Relaxed surfaces of WB (Cmcm)

Miller indices refer to the conventional cell with roughly a = 3.2 Å, b = 8.5 Å, c = 3.1 Å. A slab's termination, or an adsorbate's site, needn't be the most stable one. Unless it was free, the lattice is the bulk crystal's, which may come from another functional.

A (111) slab with C added as an adsorbate (16 B, 1 C and 16 W atoms), relaxed in RPBE with the first 16 atoms held:
33
Lattice="3.3204 4.4114 0 -5.6039 4.4114 0 0 0 22.0291" pbc="T T F"
B -1.591 4.259 6.147
B 2.871 4.259 6.147
B -2.652 2.832 6.351
B 1.81 2.832 6.351
W -3.821 4.844 6.472
W 0.641 4.844 6.472
W -0.445 2.216 6.768
W -1.587 6.627 6.768
B -3.815 3.654 8.33
B 0.647 3.654 8.33
W -1.597 4.321 8.52
W 2.865 4.321 8.52
W -3.798 6.065 8.892
W 0.664 6.065 8.892
B -0.431 2.335 9.026
B -1.573 6.747 9.026
B -1.538 3.087 10.479
B -2.674 7.487 10.465
W 0.705 3.783 10.627
W -3.779 3.782 10.651
W -0.388 1.114 11.027
W -1.504 5.519 10.995
B -3.779 6.163 11.222
B 0.707 6.204 11.249
W -1.504 3.32 12.715
W -2.574 7.497 12.733
B 0.769 2.676 12.793
B -0.363 6.924 13.027
W -3.83 4.978 13.126
W 0.948 5.044 13.152
B -1.44 5.536 13.374
B -0.339 1.677 13.631
C -0.27 0.237 14.025

A (111) slab with O added as an adsorbate (16 B, 1 O and 16 W atoms), relaxed in RPBE with the first 16 atoms held:
33
Lattice="3.3204 4.4114 0 -5.6039 4.4114 0 0 0 22.0291" pbc="T T F"
B -1.591 4.259 6.147
B 2.871 4.259 6.147
B -2.652 2.832 6.351
B 1.81 2.832 6.351
W -3.821 4.844 6.472
W 0.641 4.844 6.472
W -0.445 2.216 6.768
W -1.587 6.627 6.768
B -3.815 3.654 8.33
B 0.647 3.654 8.33
W -1.597 4.321 8.52
W 2.865 4.321 8.52
W -3.798 6.065 8.892
W 0.664 6.065 8.892
B -0.431 2.335 9.026
B -1.573 6.747 9.026
B -1.524 3.089 10.473
B -2.676 7.489 10.481
W -3.78 3.763 10.622
W 0.717 3.791 10.641
W -0.356 1.109 11.004
W -1.512 5.514 11.047
B -3.754 6.187 11.219
B 0.692 6.201 11.229
W -1.468 3.21 12.712
B -0.377 6.98 12.814
W -2.668 7.637 12.756
W -3.766 4.999 13.07
W 0.742 4.962 13.077
B 0.66 2.603 13.175
B -0.361 1.171 13.391
B -1.4 5.532 13.541
O -2.44 6.078 14.345

A (111) slab with O added as an adsorbate (16 B, 1 O and 16 W atoms), relaxed in RPBE with the first 16 atoms held:
33
Lattice="3.3204 4.4114 0 -5.6039 4.4114 0 0 0 22.0291" pbc="T T F"
B -1.591 4.259 6.147
B 2.871 4.259 6.147
B -2.652 2.832 6.351
B 1.81 2.832 6.351
W -3.821 4.844 6.472
W 0.641 4.844 6.472
W -0.445 2.216 6.768
W -1.587 6.627 6.768
B -3.815 3.654 8.33
B 0.647 3.654 8.33
W -1.597 4.321 8.52
W 2.865 4.321 8.52
W -3.798 6.065 8.892
W 0.664 6.065 8.892
B -0.431 2.335 9.026
B -1.573 6.747 9.026
B -1.535 3.087 10.485
B -2.678 7.491 10.49
W 0.683 3.748 10.639
W -3.768 3.795 10.628
W -0.358 1.092 10.996
W -1.537 5.512 11.022
B 0.7 6.196 11.197
B -3.771 6.151 11.282
W -1.515 3.214 12.729
W -2.635 7.605 12.73
B 0.735 2.47 12.871
W 0.726 4.982 13.028
B -0.434 6.976 13.107
B -0.4 1.137 13.334
B -1.467 5.569 13.36
W -3.727 4.924 13.632
O -3.754 4.827 15.342

A (111) slab (16 B and 16 W atoms), relaxed in RPBE with the first 16 atoms held:
32
Lattice="3.3204 4.4114 0 -5.6039 4.4114 0 0 0 22.0291" pbc="T T F"
B -1.591 4.259 6.147
B 2.871 4.259 6.147
B -2.652 2.832 6.351
B 1.81 2.832 6.351
W -3.821 4.844 6.472
W 0.641 4.844 6.472
W -0.445 2.216 6.768
W -1.587 6.627 6.768
B -3.815 3.654 8.33
B 0.647 3.654 8.33
W -1.597 4.321 8.52
W 2.865 4.321 8.52
W -3.798 6.065 8.892
W 0.664 6.065 8.892
B -0.431 2.335 9.026
B -1.573 6.747 9.026
B -1.539 3.104 10.502
B -2.68 7.515 10.501
W -3.773 3.786 10.64
W 0.69 3.786 10.64
W -0.369 1.119 11.007
W -1.512 5.53 11.008
B -3.755 6.196 11.2
B 0.707 6.196 11.201
W -1.521 3.222 12.758
W -2.663 7.634 12.758
W -3.749 5.005 13.057
W 0.713 5.005 13.057
B 0.684 2.604 13.174
B -0.457 7.015 13.172
B -0.374 1.178 13.382
B -1.516 5.589 13.382
